Relaxed crystal structures

Y7Sc2P (R-3m), relaxed in r2SCAN:
{"group": "R-3m", "cell": {"a": 3.645, "c": 79.285}, "sites": [["P", "3a", 0, 0, 0], ["Sc", "6c", 0, 0, 0.3521], ["Y", "6c", 0, 0, 0.2775], ["Y", "6c", 0, 0, 0.426], ["Y", "6c", 0, 0, 0.204], ["Y", "3b", 0, 0, 0.5]]}

Sc2P (R-3m), relaxed in r2SCAN:
{"group": "R-3m", "cell": {"a": 3.673, "c": 16.846}, "sites": [["P", "3a", 0, 0, 0], ["Sc", "6c", 0, 0, 0.2466]]}

Sc4P (Pbcm), relaxed in r2SCAN:
{"group": "Pbcm", "cell": {"a": 5.864, "b": 6.701, "c": 11.232}, "sites": [["Sc", "4d", 0.5973, 0.9602, 0.25], ["Sc", "8e", 0.104, 0.1086, 0.109], ["Sc", "4c", 0.6063, 0.25, 0], ["P", "4d", 0.1888, 0.8003, 0.25]]}

Sc3Zr3BeP2 (P-62m), relaxed in r2SCAN:
{"group": "P-62m", "cell": {"a": 7.195, "c": 3.798}, "sites": [["Zr", "3f", 0.2468, 0, 0], ["Sc", "3g", 0.5873, 0, 0.5], ["Be", "1b", 0, 0, 0.5], ["P", "2c", "1/3", "2/3", 0]]}

Sc6BeP2 (P-62m), relaxed in r2SCAN:
{"group": "P-62m", "cell": {"a": 7.16, "c": 3.846}, "sites": [["Sc", "3f", 0.2482, 0, 0], ["Sc", "3g", 0.5855, 0, 0.5], ["Be", "1b", 0, 0, 0.5], ["P", "2c", "1/3", "2/3", 0]]}

Ca15Sc2P3 (R-3m), relaxed in r2SCAN:
{"group": "R-3m", "cell": {"a": 3.925, "c": 164.76}, "sites": [["P", "3a", 0, 0, 0], ["Sc", "6c", 0, 0, 0.3424], ["P", "6c", 0, 0, 0.6847], ["Ca", "6c", 0, 0, 0.0275], ["Ca", "6c", 0, 0, 0.3826], ["Ca", "6c", 0, 0, 0.7355], ["Ca", "6c", 0, 0, 0.0885], ["Ca", "6c", 0, 0, 0.4414], ["Ca", "6c", 0, 0, 0.7943], ["Ca", "6c", 0, 0, 0.1471], ["Ca", "3b", 0, 0, 0.5]]}

Sc6BeSbP (P-6), relaxed in r2SCAN:
{"group": "P-6", "cell": {"a": 7.392, "c": 3.911}, "sites": [["Sc", "3j", 0.246, 0.0106, 0], ["Sc", "3k", 0.5986, 0.0205, 0.5], ["Be", "1b", 0, 0, 0.5], ["Sb", "1c", "1/3", "2/3", 0], ["P", "1e", "2/3", "1/3", 0]]}

Sc2Be2P (R-3m), relaxed in r2SCAN:
{"group": "R-3m", "cell": {"a": 4.009, "c": 16.46}, "sites": [["P", "3a", 0, 0, 0], ["Sc", "6c", 0, 0, 0.408], ["Be", "6c", 0, 0, 0.1595]]}

Sc6BeP (P21/m), relaxed in r2SCAN:
{"group": "P2_1/m", "cell": {"a": 6.837, "b": 8.505, "c": 5.756, "beta": 89.01}, "sites": [["Sc", "2e", 0.0422, 0.25, 0.8663], ["Sc", "2e", 0.5257, 0.25, 0.6323], ["Sc", "4f", 0.1839, 0.059, 0.3399], ["Sc", "4f", 0.6696, 0.0562, 0.1635], ["P", "2e", 0.8779, 0.25, 0.4408], ["Be", "2e", 0.3827, 0.25, 0.06]]}
